Relaxed structures: P63/mmc Ti(0001) on Fm-3m Ni(100)

5 cells of Ti(0001) on 6 of Ni(100), with [1-100] along [011]; the film is strained by +0.5% and −3.3% in the plane and +0.8% along its normal. The learned potential PET-MAD placed the film on the substrate, for up to three pairs of terminations. DFT then relaxed up to 6 Å on each side of the interface, with the rest of the substrate held and the rest of the film rigid, and the same atoms of each slab alone.

The interface (Ni42Ti25), relaxed in r2SCAN+rVV10:
67
Lattice="-4.9059 0 0 -2.4529 -7.3588 0 0 0 34.56" pbc="T T F"
Ni -4.906 -4.906 6.511
Ni -2.453 -4.906 6.511
Ni -4.906 -2.453 6.511
Ni -2.453 -2.453 6.511
Ni -2.453 0 6.511
Ni 0 0 6.511
Ni -6.132 -6.132 8.245
Ni -3.679 -6.132 8.245
Ni -3.679 -3.679 8.245
Ni -1.227 -3.679 8.245
Ni -3.679 -1.226 8.245
Ni -1.227 -1.226 8.245
Ni -4.906 -4.906 9.98
Ni -2.453 -4.906 9.98
Ni -4.906 -2.453 9.98
Ni -2.453 -2.453 9.98
Ni -2.453 0 9.98
Ni 0 0 9.98
Ni -6.132 -6.132 11.714
Ni -3.679 -6.132 11.714
Ni -3.679 -3.679 11.714
Ni -1.227 -3.679 11.714
Ni -3.679 -1.226 11.714
Ni -1.227 -1.226 11.714
Ni -2.454 -7.357 13.444
Ni -4.907 -4.907 13.444
Ni -2.451 -4.906 13.443
Ni -4.908 -2.453 13.443
Ni -2.448 -2.454 13.44
Ni -2.451 0.001 13.442
Ni -3.676 -3.672 15.147
Ni -3.674 -1.233 15.144
Ni -6.134 -6.145 15.16
Ni -3.682 -6.12 15.163
Ni -1.229 -3.686 15.17
Ni -1.229 -1.222 15.17
Ni -4.921 -7.353 16.914
Ni -4.903 -4.891 16.901
Ni -2.464 -4.915 16.912
Ni -4.893 -2.45 16.899
Ni -2.474 -2.455 16.923
Ni -4.901 -0.014 16.898
Ti -3.666 -3.922 18.843
Ti -3.666 -1.05 18.836
Ti -3.652 -6.826 18.898
Ti -6.106 -5.516 18.89
Ti -1.193 -2.503 18.939
Ti -1.984 -0.993 21.15
Ti -6.866 -6.934 21.169
Ti -4.416 -5.404 21.168
Ti -1.984 -3.992 21.153
Ti -4.387 -2.49 21.174
Ti -3.678 -6.908 23.543
Ti -6.131 -5.437 23.543
Ti -3.678 -3.965 23.543
Ti -1.225 -2.493 23.543
Ti -3.678 -1.021 23.543
Ti -6.875 -6.91 25.916
Ti -4.422 -5.439 25.916
Ti -1.969 -3.967 25.916
Ti -4.422 -2.495 25.916
Ti -1.969 -1.023 25.916
Ti -3.667 -6.913 28.107
Ti -6.12 -5.441 28.107
Ti -3.667 -3.969 28.107
Ti -1.214 -2.498 28.107
Ti -3.667 -1.026 28.107

The strained slab of P63/mmc Ti(0001) alone (Ti25), relaxed in r2SCAN+rVV10:
25
Lattice="-4.9059 0 0 -2.4529 -7.3588 0 0 0 22.4" pbc="T T F"
Ti -3.649 -6.911 6.628
Ti -6.102 -5.439 6.627
Ti -3.648 -3.968 6.626
Ti -1.195 -2.496 6.628
Ti -3.648 -1.024 6.625
Ti -6.828 -6.905 8.809
Ti -4.375 -5.432 8.809
Ti -1.923 -3.961 8.809
Ti -4.375 -2.489 8.808
Ti -1.923 -1.017 8.809
Ti -3.666 -6.907 11.201
Ti -6.119 -5.436 11.201
Ti -3.666 -3.964 11.201
Ti -1.213 -2.492 11.201
Ti -3.666 -1.02 11.201
Ti -6.862 -6.909 13.575
Ti -4.409 -5.437 13.575
Ti -1.956 -3.965 13.575
Ti -4.409 -2.494 13.575
Ti -1.957 -1.022 13.575
Ti -3.655 -6.912 15.765
Ti -6.108 -5.44 15.765
Ti -3.655 -3.968 15.765
Ti -1.202 -2.496 15.765
Ti -3.655 -1.025 15.765
